Relaxed structures: Fm-3m VH2(111) on P63/mmc Ru(10-11)

7 cells of VH2(111) on 4 of Ru(10-11), with [1-21] along [2-1-1-3]; the film is strained by +1.6% and −2.4% in the plane and +0.2% along its normal. The learned potential PET-MAD placed the film on the substrate, for up to three pairs of terminations. DFT then relaxed up to 6 Å on each side of the interface, with the rest of the substrate held and the rest of the film rigid, and the same atoms of each slab alone.

The interface (56 H, 48 Ru and 28 V atoms), relaxed in r2SCAN+rVV10:
132
Lattice="1.3496 4.8653 0 -9.4471 4.8653 0 0 0 33.6" pbc="T T F"
Ru -8.099 4.692 6.55
Ru -5.4 4.692 6.55
Ru -2.7 4.692 6.55
Ru -0.001 4.692 6.55
Ru -4.049 2.472 6.835
Ru -1.35 2.472 6.835
Ru -8.098 7.337 6.835
Ru -5.398 7.337 6.835
Ru -0.002 0.918 8.506
Ru -6.75 5.783 8.506
Ru -4.051 5.783 8.506
Ru -1.352 5.783 8.506
Ru -5.399 3.544 8.811
Ru -2.7 3.544 8.811
Ru 0 3.544 8.811
Ru -6.748 8.409 8.811
Ru -1.35 2.057 10.56
Ru -8.098 6.922 10.56
Ru -5.399 6.922 10.56
Ru -2.7 6.922 10.56
Ru -6.748 4.677 10.897
Ru -4.049 4.677 10.897
Ru -1.35 4.677 10.897
Ru -8.098 9.542 10.897
Ru -5.401 3.184 12.595
Ru -2.699 3.181 12.588
Ru 0 3.182 12.601
Ru -6.751 8.052 12.595
Ru -1.346 0.933 12.931
Ru -8.093 5.809 12.926
Ru -5.399 5.805 12.925
Ru -2.7 5.793 12.929
Ru -6.756 4.323 14.64
Ru -8.077 9.209 14.64
Ru -4.066 4.315 14.66
Ru -1.346 4.329 14.651
Ru -2.728 2.06 14.972
Ru 0.004 2.068 15.021
Ru -6.755 6.927 14.995
Ru -4.064 6.92 14.974
Ru -5.402 5.414 16.669
Ru -2.72 5.381 16.7
Ru -0.03 5.428 16.683
Ru -8.088 5.456 16.743
Ru -4.037 3.107 16.951
Ru -1.387 3.16 16.974
Ru -5.396 8.02 16.983
Ru -8.126 8.115 16.997
H -7.897 4.073 18.244
H -5.715 6.188 18.329
H -8.625 6.867 18.316
H 0.003 4.929 18.428
H -4.919 3.528 18.482
H -2.809 5.617 18.457
H -1.998 2.901 18.633
V -1.189 6.149 19.034
V -4.103 6.748 18.999
V -3.266 4.034 19.149
V -6.273 4.608 19.071
V -9.145 5.225 19.077
V -6.967 7.284 19.08
V -0.334 3.265 19.172
H -0.848 1.613 19.743
H -3.805 2.37 19.736
H -1.596 4.489 19.75
H -4.596 5.127 19.725
H -5.361 7.832 19.747
H -7.513 5.704 19.763
H -8.139 8.491 19.796
H -6.194 4.629 20.928
H -9.095 5.306 20.945
H -1.174 6.059 20.903
H -4.066 6.732 20.88
H -6.959 7.377 20.941
H -0.412 3.249 20.995
H -3.297 3.977 20.965
V -0.879 1.612 21.577
V -3.766 2.333 21.555
V -1.636 4.432 21.57
V -4.549 5.114 21.562
V -7.447 5.766 21.586
V -5.307 7.864 21.558
V -8.191 8.545 21.588
H -2.112 2.789 22.165
H -5.01 3.478 22.165
H -7.895 4.139 22.173
H 0.016 4.852 22.171
H -2.892 5.575 22.163
H -5.791 6.246 22.168
H -8.674 6.925 22.176
H -0.853 1.627 23.371
H -3.745 2.322 23.371
H -1.624 4.407 23.371
H -4.516 5.102 23.371
H -7.408 5.797 23.371
H -5.287 7.882 23.371
H -8.179 8.577 23.371
V -2.093 2.778 23.973
V -4.985 3.473 23.973
V -7.877 4.168 23.973
V 0.028 4.863 23.973
V -2.864 5.559 23.973
V -5.756 6.254 23.973
V -8.648 6.949 23.973
H -0.445 3.237 24.589
H -3.337 3.932 24.589
H -6.229 4.627 24.589
H -9.121 5.322 24.589
H -1.217 6.017 24.589
H -4.109 6.712 24.589
H -7 7.407 24.589
H -2.097 2.787 25.795
H -4.989 3.482 25.795
H -7.881 4.177 25.795
H 0.023 4.872 25.795
H -2.869 5.567 25.795
H -5.76 6.262 25.795
H -8.652 6.957 25.795
V -0.456 3.242 26.333
V -3.348 3.937 26.333
V -6.24 4.632 26.333
V -9.132 5.327 26.333
V -1.228 6.022 26.333
V -4.119 6.717 26.333
V -7.011 7.412 26.333
H -0.91 1.62 27.112
H -3.802 2.315 27.112
H -1.681 4.4 27.112
H -4.573 5.095 27.112
H -7.465 5.79 27.112
H -5.344 7.875 27.112
H -8.236 8.57 27.112

The strained slab of Fm-3m VH2(111) alone (56 H and 28 V atoms), relaxed in r2SCAN+rVV10:
84
Lattice="1.3496 4.8653 0 -9.4471 4.8653 0 0 0 22.4" pbc="T T F"
H -2.098 2.786 6.799
H -4.99 3.481 6.798
H -7.882 4.176 6.798
H 0.023 4.871 6.798
H -2.869 5.566 6.798
H -5.761 6.261 6.798
H -8.653 6.956 6.799
V -0.442 3.245 7.629
V -3.334 3.94 7.629
V -6.226 4.635 7.629
V -9.118 5.33 7.629
V -1.213 6.025 7.629
V -4.105 6.72 7.629
V -6.997 7.415 7.629
H -0.92 1.615 8.168
H -3.812 2.311 8.168
H -1.691 4.396 8.168
H -4.583 5.091 8.167
H -7.475 5.785 8.168
H -5.354 7.871 8.167
H -8.246 8.566 8.168
H -0.429 3.251 9.379
H -3.321 3.946 9.379
H -6.213 4.641 9.379
H -9.105 5.336 9.379
H -1.2 6.031 9.379
H -4.092 6.726 9.379
H -6.984 7.421 9.379
V -0.903 1.623 9.991
V -3.795 2.318 9.991
V -1.675 4.403 9.991
V -4.566 5.098 9.991
V -7.458 5.793 9.991
V -5.338 7.878 9.991
V -8.23 8.573 9.991
H -2.142 2.776 10.596
H -5.034 3.471 10.596
H -7.926 4.166 10.596
H -0.022 4.861 10.596
H -2.913 5.556 10.596
H -5.805 6.251 10.596
H -8.697 6.946 10.596
H -0.883 1.632 11.804
H -3.775 2.327 11.804
H -1.655 4.412 11.804
H -4.547 5.107 11.804
H -7.439 5.802 11.804
H -5.318 7.887 11.804
H -8.21 8.582 11.804
V -2.124 2.783 12.405
V -5.016 3.478 12.405
V -7.907 4.173 12.405
V -0.003 4.868 12.405
V -2.895 5.563 12.405
V -5.787 6.258 12.405
V -8.679 6.953 12.405
H -0.476 3.241 13.021
H -3.368 3.936 13.021
H -6.26 4.631 13.021
H -9.152 5.327 13.021
H -1.247 6.021 13.021
H -4.139 6.716 13.021
H -7.031 7.412 13.021
H -2.128 2.792 14.227
H -5.02 3.487 14.227
H -7.912 4.182 14.227
H -0.007 4.877 14.227
H -2.899 5.572 14.227
H -5.791 6.267 14.227
H -8.683 6.962 14.227
V -0.487 3.246 14.765
V -3.379 3.941 14.765
V -6.271 4.637 14.765
V -9.163 5.332 14.765
V -1.258 6.027 14.765
V -4.15 6.722 14.765
V -7.042 7.417 14.765
H -0.94 1.624 15.545
H -3.832 2.319 15.545
H -1.712 4.405 15.545
H -4.603 5.1 15.545
H -7.495 5.795 15.545
H -5.375 7.88 15.545
H -8.267 8.575 15.545
